Relaxed structures from a DFT study of interstitial Cl at the 90° Shockley partial in Ge (Fd-3m)

They can include metastable forms and reference structures, such as a clean host or a free molecule. Learned potentials proposed many of the starting structures, and made any amorphous part.

The defect in the dipole's cell (ClGe576), relaxed in r2SCAN:
577
Lattice="19.6782 -19.7375 0.0104 21.9969 19.7375 -0.0297 0 0 16.0607" pbc="T T T"
Ge 20.517 -16.853 0.021
Ge 22.797 -16.017 0.018
Ge 15.734 -13.571 0.007
Ge 22.698 -13.557 0.01
Ge 18.051 -12.74 0.011
Ge 24.977 -12.692 0.008
Ge 11.007 -10.302 0.011
Ge 18.019 -10.271 0.008
Ge 24.948 -10.249 0.004
Ge 20.34 -9.452 0.006
Ge 20.37 -6.988 0.008
Ge 27.269 -6.991 -0.005
Ge 15.727 -6.161 0.001
Ge 22.693 -6.165 0.004
Ge 29.577 -6.189 0.019
Ge 8.614 -6.144 0.007
Ge 36.327 -3.802 -0.012
Ge 15.829 -3.691 0.003
Ge 22.798 -3.701 0.006
Ge 29.612 -3.744 0.028
Ge 3.836 -2.876 0.024
Ge 18.2 -2.88 0.002
Ge 25.128 -2.879 -0.003
Ge 18.514 -0.426 0.009
Ge 1.15 0.417 0.045
Ge 20.846 0.416 -0.011
Ge 35.526 2.813 -0.007
Ge 7.677 2.919 -0.004
Ge 21.149 2.869 0
Ge 14.357 3.02 0.015
Ge 30.621 3.587 0.031
Ge 23.496 3.699 -0.003
Ge 37.831 3.698 -0.009
Ge 16.659 3.766 0.002
Ge 30.646 6.088 0.012
Ge 16.722 6.203 0.006
Ge 23.612 6.162 -0.003
Ge 32.998 6.928 -0.022
Ge 19.028 7.005 -0.002
Ge 25.955 6.97 -0.004
Ge 25.986 9.441 -0.004
Ge 12.16 9.462 -0.013
Ge 19.05 9.454 0.003
Ge 14.459 10.261 0.024
Ge 21.355 10.277 -0.004
Ge 28.318 10.261 0.006
Ge 21.321 12.734 -0.003
Ge 28.291 12.739 -0.005
Ge 16.726 13.503 -0.009
Ge 23.625 13.562 -0.009
Ge 23.53 16.024 -0.008
Ge 18.9 16.833 -0.012
Ge 3.508 -0.411 0.09
Ge 7.953 0.45 0.072
Ge 14.432 12.695 0.057
Ge 31.923 -2.974 0.167
Ge 13.921 0.643 0.273
Ge 32.482 -0.633 0.719
Ge 11.603 0.65 1.304
Ge 34.795 -0.634 1.748
Ge 11.044 3.003 1.842
Ge 12.196 -6.085 1.941
Ge 12.232 -3.579 1.874
Ge 24.323 0.404 1.938
Ge 8.72 7.069 1.939
Ge 17.047 -16.856 2.022
Ge 19.343 -16.018 2.025
Ge 19.233 -13.558 2.016
Ge 26.128 -13.525 1.999
Ge 14.502 -12.802 2.013
Ge 21.537 -12.733 2.014
Ge 14.499 -10.303 2.007
Ge 21.501 -10.274 2.011
Ge 28.379 -10.246 1.983
Ge 16.836 -9.467 2.017
Ge 30.693 -9.492 2.004
Ge 9.839 -9.439 2.02
Ge 23.805 -9.439 2.012
Ge 30.684 -7.073 2.011
Ge 16.871 -6.986 2.021
Ge 23.832 -6.986 2.011
Ge 9.844 -6.929 2.009
Ge 19.214 -6.172 2.016
Ge 26.142 -6.168 2.004
Ge 5.037 -3.686 2.035
Ge 19.32 -3.703 2.021
Ge 26.233 -3.714 2.006
Ge 35.223 -3.025 2.016
Ge 21.667 -2.877 2.01
Ge 28.546 -2.912 2.043
Ge 7.359 -2.826 2.043
Ge 14.674 -2.817 1.987
Ge 21.954 -0.42 1.991
Ge 28.804 -0.449 1.962
Ge 17.482 0.423 2.037
Ge 39.372 0.415 1.996
Ge 4.274 2.888 2.017
Ge 17.714 2.881 2.014
Ge 24.653 2.858 1.993
Ge 34.169 3.523 1.988
Ge 27.049 3.642 1.984
Ge 20.034 3.704 2.007
Ge 6.517 3.77 1.982
Ge 13.273 3.899 1.997
Ge 34.156 6.046 1.984
Ge 27.129 6.126 1.994
Ge 20.147 6.162 2.006
Ge 13.3 6.305 2.011
Ge 29.49 6.924 2.033
Ge 15.61 7.037 2.014
Ge 22.467 6.992 2.003
Ge 29.507 9.428 2.012
Ge 15.612 9.466 2.027
Ge 22.503 9.455 2.006
Ge 17.908 10.278 2.012
Ge 24.824 10.278 2
Ge 17.868 12.723 2.013
Ge 24.799 12.746 2.001
Ge 20.157 13.555 2.004
Ge 27.118 13.583 2.001
Ge 20.053 16.008 1.997
Ge 22.335 16.846 1.996
Ge 22.022 19.311 2.007
Ge 32.973 -6.281 2.109
Ge 15.171 -0.385 2.083
Ge 4.682 0.436 2.093
Ge 31.7 2.764 2.11
Ge 32.953 -3.858 2.171
Ge 7.093 -0.354 2.199
Ge 31.096 0.353 2.442
Ge 11.74 -0.357 3.606
Ge 35.758 0.348 3.843
Ge 11.13 -2.765 3.909
Ge 38.176 -0.437 3.948
Ge 27.655 0.379 3.936
Ge 9.893 3.856 3.864
Ge 9.876 6.279 3.923
Ge 20.518 -16.85 4.031
Ge 22.798 -16.011 4.031
Ge 15.724 -13.587 4.018
Ge 22.692 -13.558 4.022
Ge 18.045 -12.754 4.021
Ge 24.98 -12.727 4.016
Ge 11.004 -10.305 4.023
Ge 18.018 -10.285 4.019
Ge 24.94 -10.282 4.015
Ge 20.34 -9.462 4.018
Ge 27.233 -9.463 3.998
Ge 13.333 -9.433 4.006
Ge 20.373 -6.998 4.018
Ge 27.234 -7.035 4.01
Ge 13.348 -6.927 3.984
Ge 29.545 -6.303 4.015
Ge 22.692 -6.167 4.016
Ge 8.683 -6.054 4.027
Ge 15.709 -6.133 4.025
Ge 29.569 -3.896 4.03
Ge 15.783 -3.65 4.034
Ge 22.797 -3.708 4.013
Ge 8.672 -3.534 4.022
Ge 3.804 -2.887 4.033
Ge 18.174 -2.865 4.028
Ge 25.118 -2.885 4.008
Ge 3.482 -0.422 4.038
Ge 25.34 -0.426 3.982
Ge 1.156 0.423 4.015
Ge 20.854 0.415 4.029
Ge 28.16 2.812 4.032
Ge 35.481 2.821 3.973
Ge 14.293 2.909 3.981
Ge 21.156 2.87 4.01
Ge 7.629 3.018 4.015
Ge 16.604 3.712 4.017
Ge 23.502 3.697 3.995
Ge 37.808 3.679 3.989
Ge 16.699 6.167 4.021
Ge 23.621 6.165 4.003
Ge 32.997 6.922 4.003
Ge 19.01 6.981 4.013
Ge 25.966 6.98 3.996
Ge 12.164 7.073 4.016
Ge 19.04 9.433 4.013
Ge 12.155 9.492 4.023
Ge 26.003 9.461 4.001
Ge 14.469 10.245 4.045
Ge 21.343 10.269 4.013
Ge 28.338 10.304 4.005
Ge 21.309 12.729 4.012
Ge 28.338 12.798 4.002
Ge 16.722 13.522 4.03
Ge 23.613 13.552 4.007
Ge 23.506 16.011 4.002
Ge 18.901 16.846 4.005
Ge 36.332 -3.773 4.052
Ge 18.487 -0.41 4.084
Ge 14.032 0.447 4.063
Ge 30.609 3.575 4.148
Ge 30.641 6.081 4.075
Ge 14.45 12.667 4.082
Ge 31.798 -2.994 4.192
Ge 8.058 0.63 4.3
Ge 31.226 -0.642 4.746
Ge 10.364 0.641 5.343
Ge 28.896 -0.645 5.755
Ge 10.926 2.982 5.872
Ge 17.021 -16.864 6.033
Ge 19.326 -16.031 6.034
Ge 19.224 -13.568 6.032
Ge 26.126 -13.509 6.038
Ge 14.551 -12.746 6.026
Ge 21.529 -12.744 6.031
Ge 14.524 -10.267 6.012
Ge 21.491 -10.285 6.029
Ge 28.386 -10.256 6.001
Ge 23.794 -9.459 6.021
Ge 30.687 -9.46 6.038
Ge 9.835 -9.437 6.029
Ge 16.856 -9.45 6.024
Ge 16.886 -6.979 6.021
Ge 23.813 -7.01 6.025
Ge 30.68 -7.039 6.046
Ge 9.842 -6.935 6.03
Ge 19.226 -6.169 6.023
Ge 26.118 -6.205 6.018
Ge 12.191 -6.091 6.007
Ge 26.176 -3.769 6.021
Ge 5.02 -3.709 6.028
Ge 19.334 -3.706 6.022
Ge 12.219 -3.588 5.983
Ge 28.479 -3.025 6.011
Ge 21.679 -2.877 6.019
Ge 35.168 -2.918 6.036
Ge 7.322 -2.823 6.019
Ge 21.964 -0.422 6.026
Ge 34.883 -0.448 5.964
Ge 24.29 0.422 6.001
Ge 39.358 0.408 5.952
Ge 4.279 2.901 6.026
Ge 17.701 2.874 6.028
Ge 24.618 2.875 6.012
Ge 13.235 3.744 5.999
Ge 20.033 3.696 6.017
Ge 26.986 3.685 6.006
Ge 34.31 3.662 6.016
Ge 6.528 3.793 6.042
Ge 34.225 6.14 6.008
Ge 13.269 6.19 6.008
Ge 20.144 6.158 6.02
Ge 27.107 6.157 6.015
Ge 8.735 7.049 5.957
Ge 15.576 6.99 6.031
Ge 22.469 6.981 6.014
Ge 29.457 6.983 6.036
Ge 15.596 9.431 6.05
Ge 22.503 9.444 6.016
Ge 29.493 9.466 6.019
Ge 17.9 10.244 6.022
Ge 24.824 10.264 6.013
Ge 17.873 12.687 6.02
Ge 24.794 12.732 6.01
Ge 20.152 13.555 6.018
Ge 27.111 13.562 6.01
Ge 20.058 16.016 6.017
Ge 22.343 16.85 6.012
Ge 22.045 19.319 5.986
Ge 32.979 -6.26 6.093
Ge 14.629 -2.815 6.067
Ge 6.811 -0.384 6.127
Ge 4.51 0.432 6.067
Ge 17.311 0.429 6.095
Ge 31.978 2.805 6.142
Ge 32.948 -3.837 6.154
Ge 14.888 -0.346 6.203
Ge 32.602 0.387 6.471
Ge 10.231 -0.39 7.621
Ge 27.89 0.345 7.833
Ge 10.853 -2.803 7.916
Ge 25.481 -0.429 7.944
Ge 36.043 0.385 7.925
Ge 9.893 3.843 7.912
Ge 20.517 -16.853 8.04
Ge 22.797 -16.017 8.041
Ge 15.737 -13.566 8.041
Ge 22.698 -13.557 8.038
Ge 18.054 -12.738 8.041
Ge 24.977 -12.692 8.036
Ge 11.004 -10.287 8.037
Ge 18.02 -10.269 8.038
Ge 24.948 -10.248 8.033
Ge 13.344 -9.453 8.021
Ge 20.341 -9.451 8.036
Ge 27.251 -9.431 8.008
Ge 13.376 -6.965 7.998
Ge 20.37 -6.987 8.037
Ge 27.269 -6.99 8.025
Ge 15.729 -6.158 8.031
Ge 22.693 -6.165 8.032
Ge 29.578 -6.189 8.047
Ge 8.614 -6.144 8.038
Ge 36.323 -3.8 8.015
Ge 8.53 -3.668 8.028
Ge 15.83 -3.689 8.032
Ge 22.795 -3.701 8.032
Ge 18.2 -2.879 8.031
Ge 25.123 -2.879 8.023
Ge 18.513 -0.425 8.038
Ge 38.349 -0.43 7.999
Ge 20.845 0.416 8.017
Ge 28.181 2.814 7.967
Ge 35.528 2.832 8.025
Ge 7.677 2.919 8.026
Ge 21.148 2.869 8.03
Ge 14.358 3.02 8.048
Ge 30.576 3.625 8.037
Ge 23.494 3.699 8.026
Ge 37.837 3.703 8.027
Ge 16.66 3.765 8.034
Ge 30.639 6.116 8.02
Ge 16.723 6.202 8.039
Ge 23.611 6.162 8.027
Ge 9.867 6.265 7.967
Ge 12.166 7.04 8.01
Ge 19.029 7.004 8.03
Ge 25.953 6.972 8.029
Ge 32.995 6.951 8.007
Ge 25.985 9.443 8.026
Ge 12.16 9.461 8.019
Ge 19.051 9.454 8.034
Ge 21.356 10.277 8.023
Ge 28.317 10.263 8.037
Ge 21.321 12.735 8.021
Ge 28.291 12.74 8.025
Ge 16.724 13.504 8.017
Ge 23.626 13.562 8.02
Ge 23.53 16.024 8.018
Ge 18.897 16.836 8.023
Ge 29.614 -3.744 8.058
Ge 3.836 -2.877 8.051
Ge 3.506 -0.412 8.111
Ge 1.147 0.416 8.059
Ge 7.954 0.449 8.102
Ge 14.46 10.26 8.057
Ge 14.432 12.694 8.093
Ge 31.921 -2.958 8.192
Ge 13.923 0.642 8.306
Ge 32.495 -0.623 8.767
Ge 11.604 0.65 9.336
Ge 34.852 -0.632 9.784
Ge 12.233 -3.579 9.905
Ge 28.724 -0.497 9.949
Ge 11.044 3.003 9.873
Ge 19.356 -16.017 10.047
Ge 19.237 -13.557 10.046
Ge 26.126 -13.525 10.029
Ge 14.517 -12.779 10.046
Ge 21.538 -12.733 10.043
Ge 14.508 -10.288 10.038
Ge 21.5 -10.275 10.04
Ge 28.378 -10.245 10.013
Ge 16.844 -9.456 10.047
Ge 30.692 -9.489 10.034
Ge 23.802 -9.444 10.041
Ge 30.683 -7.069 10.043
Ge 23.824 -6.994 10.04
Ge 9.844 -6.928 10.041
Ge 19.217 -6.168 10.046
Ge 26.13 -6.182 10.032
Ge 12.197 -6.084 9.972
Ge 26.211 -3.733 10.034
Ge 35.229 -3.03 10.047
Ge 21.668 -2.876 10.039
Ge 14.675 -2.817 10.018
Ge 21.954 -0.419 10.018
Ge 24.321 0.404 9.965
Ge 39.393 0.417 10.029
Ge 4.269 2.888 10.045
Ge 17.717 2.881 10.046
Ge 24.652 2.858 10.021
Ge 27.046 3.639 10.014
Ge 34.162 3.568 9.995
Ge 20.038 3.703 10.04
Ge 6.514 3.77 10.011
Ge 13.273 3.899 10.028
Ge 27.13 6.123 10.023
Ge 34.174 6.078 9.999
Ge 20.148 6.162 10.038
Ge 13.3 6.305 10.042
Ge 15.61 7.038 10.046
Ge 22.468 6.991 10.034
Ge 8.719 7.07 9.969
Ge 29.507 9.426 10.042
Ge 22.504 9.454 10.035
Ge 17.908 10.28 10.04
Ge 24.825 10.278 10.032
Ge 17.869 12.725 10.04
Ge 24.799 12.746 10.032
Ge 20.161 13.548 10.03
Ge 27.119 13.58 10.033
Ge 20.063 15.998 10.022
Ge 22.34 16.846 10.022
Ge 22.035 19.312 10.025
Ge 17.066 -16.851 10.055
Ge 9.839 -9.438 10.053
Ge 16.875 -6.978 10.051
Ge 32.97 -6.267 10.139
Ge 5.037 -3.688 10.065
Ge 19.322 -3.7 10.05
Ge 28.515 -2.943 10.066
Ge 7.359 -2.827 10.073
Ge 15.174 -0.385 10.116
Ge 4.677 0.435 10.119
Ge 17.487 0.422 10.069
Ge 31.648 2.784 10.097
Ge 29.492 6.923 10.062
Ge 15.613 9.467 10.059
Ge 32.948 -3.842 10.202
Ge 7.089 -0.355 10.227
Ge 30.967 0.36 10.409
Ge 11.74 -0.357 11.638
Cl 33.234 1.229 11.811
Ge 11.13 -2.766 11.94
Ge 35.872 0.35 11.879
Ge 9.89 3.856 11.894
Ge 15.75 -13.562 12.047
Ge 24.979 -12.729 12.047
Ge 18.029 -10.27 12.049
Ge 24.938 -10.284 12.045
Ge 20.347 -9.453 12.048
Ge 27.231 -9.466 12.029
Ge 13.333 -9.431 12.037
Ge 20.376 -6.991 12.048
Ge 27.229 -7.038 12.04
Ge 13.349 -6.926 12.015
Ge 29.539 -6.301 12.045
Ge 22.693 -6.165 12.046
Ge 22.795 -3.707 12.043
Ge 25.113 -2.885 12.039
Ge 38.248 -0.462 11.995
Ge 25.332 -0.425 12.012
Ge 1.156 0.421 12.045
Ge 27.644 0.364 11.961
Ge 35.543 2.839 11.968
Ge 14.294 2.909 12.012
Ge 21.163 2.87 12.044
Ge 7.625 3.018 12.045
Ge 16.605 3.712 12.048
Ge 23.512 3.695 12.031
Ge 37.853 3.715 12.019
Ge 23.625 6.164 12.036
Ge 9.875 6.28 11.953
Ge 33.003 6.918 12.03
Ge 19.011 6.982 12.043
Ge 25.97 6.976 12.029
Ge 12.163 7.076 12.046
Ge 19.04 9.435 12.043
Ge 26.005 9.457 12.033
Ge 21.345 10.267 12.043
Ge 28.342 10.295 12.041
Ge 21.311 12.726 12.041
Ge 28.339 12.791 12.035
Ge 23.613 13.553 12.037
Ge 23.507 16.012 12.033
Ge 18.934 16.829 12.037
Ge 20.518 -16.851 12.062
Ge 22.797 -16.012 12.062
Ge 22.691 -13.559 12.053
Ge 18.062 -12.733 12.051
Ge 11.006 -10.311 12.055
Ge 8.684 -6.057 12.06
Ge 15.71 -6.132 12.056
Ge 29.561 -3.896 12.059
Ge 36.353 -3.77 12.08
Ge 15.785 -3.649 12.065
Ge 8.671 -3.535 12.054
Ge 3.805 -2.887 12.063
Ge 18.178 -2.864 12.06
Ge 3.482 -0.421 12.068
Ge 18.494 -0.41 12.118
Ge 14.032 0.446 12.094
Ge 20.865 0.414 12.064
Ge 28.161 2.802 12.058
Ge 30.643 6.074 12.104
Ge 16.7 6.167 12.052
Ge 12.155 9.495 12.053
Ge 14.468 10.253 12.074
Ge 14.45 12.677 12.111
Ge 16.727 13.525 12.06
Ge 31.784 -2.974 12.219
Ge 30.601 3.57 12.181
Ge 8.053 0.63 12.33
Ge 31.134 -0.632 12.758
Ge 10.361 0.64 13.373
Ge 28.854 -0.668 13.805
Ge 10.924 2.983 13.902
Ge 14.525 -10.266 14.042
Ge 28.386 -10.255 14.032
Ge 26.109 -6.216 14.049
Ge 12.191 -6.093 14.039
Ge 12.219 -3.59 14.015
Ge 28.457 -3.044 14.045
Ge 34.913 -0.458 13.994
Ge 24.307 0.419 14.045
Ge 39.39 0.41 13.992
Ge 34.335 3.648 14.027
Ge 13.233 3.745 14.028
Ge 20.035 3.695 14.048
Ge 27.005 3.676 14.043
Ge 27.114 6.149 14.047
Ge 34.233 6.125 14.036
Ge 13.268 6.191 14.038
Ge 8.735 7.05 13.988
Ge 22.47 6.98 14.045
Ge 22.503 9.445 14.047
Ge 24.825 10.263 14.043
Ge 24.793 12.732 14.041
Ge 27.111 13.561 14.041
Ge 22.349 16.85 14.046
Ge 22.064 19.321 14.032
Ge 17.037 -16.861 14.062
Ge 19.336 -16.029 14.073
Ge 19.226 -13.567 14.063
Ge 26.125 -13.508 14.07
Ge 14.553 -12.745 14.052
Ge 21.529 -12.744 14.063
Ge 21.489 -10.286 14.06
Ge 23.792 -9.463 14.053
Ge 30.686 -9.455 14.068
Ge 9.838 -9.447 14.062
Ge 16.858 -9.448 14.054
Ge 16.887 -6.978 14.053
Ge 23.807 -7.016 14.055
Ge 30.68 -7.033 14.075
Ge 9.843 -6.941 14.063
Ge 19.227 -6.168 14.055
Ge 32.977 -6.247 14.121
Ge 26.161 -3.784 14.053
Ge 5.019 -3.709 14.06
Ge 19.336 -3.705 14.055
Ge 21.682 -2.876 14.053
Ge 35.187 -2.923 14.065
Ge 7.321 -2.822 14.05
Ge 14.629 -2.816 14.098
Ge 21.976 -0.422 14.065
Ge 4.505 0.432 14.101
Ge 17.314 0.428 14.126
Ge 4.275 2.901 14.06
Ge 17.703 2.874 14.059
Ge 24.631 2.872 14.051
Ge 6.525 3.793 14.074
Ge 20.145 6.159 14.05
Ge 15.575 6.992 14.06
Ge 29.468 6.963 14.077
Ge 15.595 9.433 14.077
Ge 29.498 9.45 14.058
Ge 17.899 10.246 14.053
Ge 17.874 12.689 14.052
Ge 20.157 13.546 14.052
Ge 20.07 16.002 14.051
Ge 32.953 -3.821 14.175
Ge 6.807 -0.384 14.16
Ge 14.89 -0.347 14.233
Ge 31.995 2.779 14.174
Ge 32.592 0.349 14.484
Ge 10.23 -0.39 15.65
Ge 10.852 -2.803 15.946
Ge 27.921 0.343 15.892
Ge 9.893 3.843 15.942
Ge 27.25 -9.431 16.04
Ge 13.375 -6.969 16.03
Ge 25.504 -0.431 15.995
Ge 38.35 -0.434 16.022
Ge 36.041 0.37 15.976
Ge 28.206 2.813 16.014
Ge 9.867 6.266 15.997
Ge 12.166 7.04 16.04
Ge 13.343 -9.458 16.051
Ge 8.53 -3.668 16.058
